Relaxed structures: R-3m HgIn(11-20) on I4/mmm WSi2(001)

3 cells of HgIn(11-20) on 8 of WSi2(001), with [1-100] along [100]; the film is strained by +0.8% and −1.2% in the plane and +0.5% along its normal. The learned potential PET-MAD placed the film on the substrate, for up to three pairs of terminations. DFT then relaxed up to 6 Å on each side of the interface, with the rest of the substrate held and the rest of the film rigid, and the same atoms of each slab alone.

The interface (21 Hg, 21 In, 48 Si and 24 W atoms), relaxed in r2SCAN+rVV10:
114
Lattice="6.4072 0 0 0 12.8144 0 0 0 38.4" pbc="T T F"
Si 1.607 1.6 7.468
Si 4.811 1.6 7.468
Si 1.607 4.804 7.468
Si 4.811 4.804 7.468
Si 1.607 8.007 7.468
Si 4.811 8.007 7.468
Si 1.607 11.211 7.468
Si 4.811 11.211 7.468
W 0.003 -0.001 8.745
W 3.206 -0.001 8.745
W 0.003 3.203 8.745
W 3.206 3.203 8.745
W 0.003 6.407 8.745
W 3.206 6.407 8.745
W 0.003 9.61 8.745
W 3.206 9.61 8.745
Si 1.605 1.6 9.995
Si 4.809 1.6 9.995
Si 1.605 4.804 9.995
Si 4.809 4.804 9.995
Si 1.605 8.007 9.995
Si 4.809 8.007 9.995
Si 1.605 11.211 9.995
Si 4.809 11.211 9.995
Si 0.001 -0.001 11.3
Si 3.205 -0.001 11.3
Si 0.001 3.203 11.3
Si 3.205 3.203 11.3
Si 0.001 6.406 11.3
Si 3.205 6.406 11.3
Si 0.001 9.61 11.3
Si 3.205 9.61 11.3
W 1.602 1.602 12.59
W 4.805 1.602 12.59
W 1.602 4.805 12.59
W 4.805 4.805 12.59
W 1.602 8.009 12.59
W 4.805 8.009 12.59
W 1.602 11.213 12.59
W 4.805 11.213 12.59
Si 3.202 3.202 13.904
Si 6.406 3.203 13.905
Si 3.205 6.407 13.909
Si 6.404 6.407 13.903
Si 3.201 9.609 13.913
Si 6.406 9.61 13.915
Si 3.199 12.81 13.905
Si 6.405 12.808 13.904
Si 1.596 1.598 15.194
Si 4.803 1.597 15.198
Si 1.599 4.805 15.197
Si 4.802 4.801 15.2
Si 1.602 8.01 15.208
Si 4.803 8.01 15.219
Si 1.597 11.204 15.22
Si 4.795 11.199 15.212
W 0.009 6.401 16.445
W 6.391 12.812 16.442
W 3.198 3.195 16.47
W 6.4 3.204 16.466
W 3.207 6.394 16.483
W 3.186 9.601 16.514
W 6.403 9.616 16.497
W 3.199 12.805 16.478
Si 1.592 1.545 17.741
Si 4.765 1.597 17.759
Si 1.61 4.767 17.761
Si 4.819 4.818 17.778
Si 1.564 7.954 17.762
Si 4.805 7.981 17.801
Si 4.774 11.225 17.794
Si 1.602 11.267 17.834
Hg 2.655 3.076 19.737
In 2.719 9.249 19.776
In 6.319 1.314 19.867
In 1.122 6.198 19.958
Hg 5.353 8.117 20.375
Hg 4.821 11.354 20.366
In 4.823 4.874 20.465
Hg 1.477 11.752 20.529
In 3.502 0.967 21.507
Hg 3.086 6.765 21.95
Hg 6.222 2.95 22.202
In 0.273 9.652 22.345
In 0.78 0.267 23.184
Hg 0.406 6.81 23.398
Hg 4.655 11.637 23.379
In 3.02 9.287 23.502
Hg 2.527 2.807 23.56
In 4.6 4.885 23.659
In 3.857 0.743 25.383
Hg 5.993 2.879 25.383
In 1.721 5.015 25.383
Hg 3.857 7.15 25.383
In 5.993 9.286 25.383
Hg 1.721 11.422 25.383
In 0.642 0.736 27.146
In 4.914 5.007 27.146
In 2.778 9.279 27.146
Hg 2.774 2.873 27.153
Hg 0.639 7.145 27.153
Hg 4.91 11.416 27.153
In 3.852 0.745 28.939
In 1.716 5.016 28.939
In 5.987 9.288 28.939
Hg 5.987 2.88 28.978
Hg 3.852 7.151 28.978
Hg 1.716 11.422 28.978
In 0.641 0.743 30.701
In 4.912 5.014 30.701
In 2.777 9.286 30.701
Hg 2.779 2.876 30.864
Hg 0.643 7.147 30.864
Hg 4.914 11.419 30.864

The strained slab of R-3m HgIn(11-20) alone (21 Hg and 21 In atoms), relaxed in r2SCAN+rVV10:
42
Lattice="6.4072 0 0 0 12.8144 0 0 0 25.6" pbc="T T F"
In 0.127 1.795 7.082
Hg 5.055 11.726 7.408
Hg 1.698 12.047 7.386
Hg 2.136 4.026 7.743
Hg 5.407 8.88 7.716
In 2.385 9.271 7.776
In 5.078 4.433 8.006
In 0.815 6.616 8.119
In 3.599 1.407 8.325
Hg 3.613 6.905 9.422
Hg 6.191 2.34 10.048
In 0.671 10.066 10.266
In 1.803 0.174 10.513
Hg 5.036 12.262 10.508
Hg 2.706 3.023 10.954
Hg 0.787 7.041 11.089
In 3.631 9.535 11.06
In 4.994 4.959 11.179
In 3.888 0.653 12.965
Hg 6.024 2.789 12.965
In 1.752 4.925 12.965
Hg 3.888 7.06 12.965
In 6.024 9.196 12.965
Hg 1.752 11.332 12.965
In 0.673 0.646 14.728
Hg 2.806 2.784 14.735
In 4.945 4.917 14.728
Hg 0.67 7.055 14.735
In 2.809 9.189 14.728
Hg 4.941 11.326 14.735
In 3.883 0.655 16.521
In 1.747 4.926 16.521
In 6.019 9.198 16.521
Hg 6.019 2.79 16.559
Hg 3.883 7.061 16.559
Hg 1.747 11.333 16.559
In 0.672 0.653 18.283
In 4.944 4.925 18.283
In 2.808 9.196 18.283
Hg 2.81 2.786 18.445
Hg 0.674 7.058 18.445
Hg 4.946 11.329 18.445
